Relaxed point defects in WCuAgS4 (I222)

Each is one defect in a periodic cell, named by the atoms that it adds and removes. Nearby atoms may have rearranged, and its site needn't be the most stable one. Unless it was free, the lattice is the bulk crystal's, which may come from another functional.

One interstitial H atom (Ag8Cu8HS32W8, charge -1), relaxed in r2SCAN+rVV10:
57
Lattice="0 -5.8625 -9.8654 0 5.8625 -9.8654 10.877 -5.8625 0" pbc="T T T"
S 4.041 -4.176 -16.125
S 9.475 -4.152 -16.146
S 1.405 -1.72 -16.146
S 6.83 -1.72 -16.134
Ag 8.148 -5.873 -14.855
W 2.718 -2.936 -14.813
Cu 5.438 -2.948 -14.788
W 8.155 -2.945 -14.812
Cu 10.876 -2.942 -14.808
Ag 2.724 -0.005 -14.822
S 9.459 -7.561 -13.502
S 6.843 -4.178 -13.48
S 1.405 -4.142 -13.476
S 4.04 -1.706 -13.479
S 9.471 -1.725 -13.483
S 1.406 1.699 -13.489
S 6.774 -7.109 -11.173
S 4.114 -4.69 -11.195
S 9.537 -4.615 -11.179
S 6.759 -1.28 -11.168
S 1.308 -1.198 -11.18
S 4.149 1.213 -11.21
H 1.028 -4.62 -10.927
W 5.435 -5.891 -9.858
W 10.873 -5.827 -9.862
Ag 5.387 -2.958 -9.873
Cu 2.719 0.038 -9.866
W 5.447 -0.027 -9.869
Cu 8.196 -0.044 -9.857
Cu 2.725 -5.906 -9.82
Cu 8.156 -5.855 -9.841
Ag 10.785 -2.843 -9.802
Ag 5.461 2.904 -9.843
Ag 0.04 -2.905 -9.744
S 1.314 1.275 -8.554
S 4.126 -7.117 -8.523
S 9.571 -7.045 -8.507
S 1.298 -4.735 -8.45
S 6.734 -4.646 -8.53
S 4.097 -1.219 -8.541
S 6.767 1.182 -8.537
S 9.628 -1.084 -8.444
S 4.024 -4.159 -6.3
S 9.48 -4.172 -6.262
S 1.396 -1.708 -6.273
S 6.838 -1.737 -6.312
W 2.718 -2.939 -4.957
Cu 5.434 -2.947 -4.98
W 8.15 -2.938 -4.959
Ag 8.152 -5.871 -4.929
Cu 10.874 -2.932 -4.938
Ag 2.708 -0.007 -4.922
S 6.821 -4.151 -3.628
S 4.053 -1.726 -3.636
S 9.406 -4.6 -1.39
S 1.354 -1.336 -1.394
W 0.046 0.063 -0.232

One interstitial H atom (Ag8Cu8HS32W8, atomic moments summing to 0.8 μB), loosely relaxed in r2SCAN+rVV10:
57
Lattice="0 -5.8625 -9.8654 0 5.8625 -9.8654 10.877 -5.8625 0" pbc="T T T"
H 1.172 0.712 -17.23
S 4.049 -4.156 -16.109
S 9.478 -4.139 -16.124
S 1.413 -1.717 -16.123
S 6.835 -1.707 -16.123
Ag 8.15 -5.855 -14.815
Cu 0.006 -2.928 -14.784
W 2.73 -2.932 -14.783
Cu 5.444 -2.93 -14.776
W 8.158 -2.923 -14.793
Ag 2.725 -0.002 -14.775
Cu 0.003 2.938 -14.778
S 9.472 -7.553 -13.481
S 6.849 -4.152 -13.458
S 1.406 -4.15 -13.458
S 4.044 -1.707 -13.452
S 9.472 -1.697 -13.468
S 1.409 1.717 -13.454
S 6.781 -7.08 -11.182
S 4.118 -4.664 -11.188
S 9.565 -4.599 -11.161
S 6.78 -1.257 -11.156
S 1.305 -1.213 -11.171
S 4.139 1.197 -11.203
Ag 10.703 -8.733 -9.954
Cu 2.732 -5.926 -9.869
W 5.446 -5.874 -9.857
Ag 5.419 -2.945 -9.851
W 5.452 -0.015 -9.856
Cu 8.161 -5.832 -9.843
Ag 10.826 -2.901 -9.754
W 0.006 0.033 -9.841
Cu 2.727 0.001 -9.846
Cu 8.172 -0.012 -9.827
S 1.364 -4.582 -8.596
S 4.131 -7.115 -8.536
S 9.556 -7.038 -8.502
S 6.742 -4.639 -8.519
S 4.124 -1.222 -8.518
S 9.67 -1.066 -8.459
S 1.34 1.242 -8.519
S 6.758 1.221 -8.531
S 4.035 -4.161 -6.257
S 9.486 -4.153 -6.257
S 1.402 -1.711 -6.259
S 6.85 -1.708 -6.291
Cu 5.444 -2.917 -4.951
Ag 8.152 -5.853 -4.932
W 2.724 -2.928 -4.927
W 8.161 -2.921 -4.945
Ag 2.719 0.003 -4.929
S 6.835 -4.135 -3.615
S 4.051 -1.701 -3.615
S 9.465 -4.609 -1.404
S 1.353 -1.295 -1.358
W 0.009 0.031 -0.176
Ag 5.456 -2.944 -0.019

One interstitial H atom (Ag16Cu16HS64W16, charge +1), relaxed in r2SCAN+rVV10:
113
Lattice="-10.877 0 9.8654 10.877 0 9.8654 0 11.7249 9.8654" pbc="T T T"
H 1.122 0.816 2.444
S -1.398 1.704 3.605
Ag -2.723 0.002 4.937
Cu -0.005 2.937 4.943
W 2.717 2.936 4.946
Ag 2.716 0.003 4.97
S -4.034 1.708 6.266
S 1.398 1.723 6.281
S -1.411 4.156 6.264
S -6.766 1.202 8.542
S -1.317 1.231 8.541
S 4.131 1.217 8.539
S -4.13 4.634 8.542
S 1.306 4.644 8.543
S -1.328 7.1 8.548
Cu -2.711 0.003 9.87
W 0.005 0.007 9.867
Cu 2.722 0.001 9.865
Cu 8.168 0.017 9.882
Ag -5.449 2.923 9.868
Ag -0.006 2.936 9.872
Ag 5.431 2.931 9.866
W -5.449 5.855 9.87
Cu -2.728 5.864 9.868
W -0.009 5.867 9.872
Cu 2.71 5.861 9.873
W 5.43 5.859 9.866
Ag 0.013 8.796 9.871
S -9.426 1.372 11.107
S -4.123 1.219 11.191
S 1.323 1.232 11.191
S 6.756 1.232 11.204
S -6.76 4.629 11.206
S -1.325 4.643 11.196
S 4.114 4.637 11.195
S -4.135 7.081 11.196
S 1.314 7.088 11.203
S -1.257 10.561 11.193
S -6.847 1.696 13.485
S -1.401 1.711 13.471
S 4.034 1.708 13.474
S -9.479 4.158 13.48
S -4.042 4.152 13.474
S 1.401 4.16 13.474
S 6.833 4.156 13.479
S -6.841 7.574 13.471
S -1.403 7.568 13.467
S 4.034 7.575 13.476
S -4.035 10.025 13.464
S 1.396 10.037 13.474
Ag -2.717 0.001 14.793
Ag 2.71 0.003 14.793
Cu -5.439 2.926 14.804
W -2.721 2.931 14.799
Cu -0.003 2.939 14.8
W 2.718 2.935 14.8
Cu 5.437 2.925 14.807
W 8.154 2.933 14.801
Ag -8.152 5.867 14.801
Ag -2.728 5.863 14.796
Ag 2.718 5.866 14.802
Ag 8.146 5.865 14.805
Cu -5.44 8.804 14.794
W -2.721 8.796 14.793
Cu -0.004 8.795 14.795
W 2.719 8.8 14.801
Cu 5.435 8.802 14.8
W 8.154 8.796 14.802
S -4.036 1.703 16.127
S 1.396 1.71 16.127
S -6.837 4.158 16.126
S -1.406 4.159 16.129
S 4.034 4.156 16.13
S -9.475 7.572 16.129
S -4.041 7.576 16.119
S 1.399 7.577 16.122
S 6.833 7.577 16.13
S -6.843 10.026 16.124
S -1.405 10.016 16.126
S 4.034 10.012 16.137
S -1.32 1.202 18.37
S -4.123 4.635 18.407
S 1.289 4.614 18.44
S -6.767 7.078 18.399
S -1.321 7.096 18.413
S 4.1 7.075 18.414
S -9.555 10.495 18.391
S -4.105 10.502 18.401
S 1.319 10.503 18.404
S 6.775 10.491 18.427
W 0.004 0.003 19.677
Ag -0.186 2.961 19.705
Cu -2.73 5.871 19.731
Ag -5.426 8.785 19.699
Ag -0.001 8.805 19.733
Ag 5.422 8.788 19.736
Cu -8.143 11.663 19.735
W -5.424 11.713 19.73
W 5.443 11.723 19.739
Cu 2.704 5.848 19.754
W -0.012 5.878 19.752
S -1.35 4.673 21.092
S -4.135 7.089 21.058
S 1.313 7.099 21.066
S -6.742 10.471 21.056
S -1.31 10.51 21.065
S 4.121 10.506 21.063
S -1.407 7.568 23.344
S -4.036 10.02 23.337
S 1.395 10.017 23.336
Cu -0.002 8.79 24.667
W 2.717 8.797 24.663
S -1.401 10.021 25.993
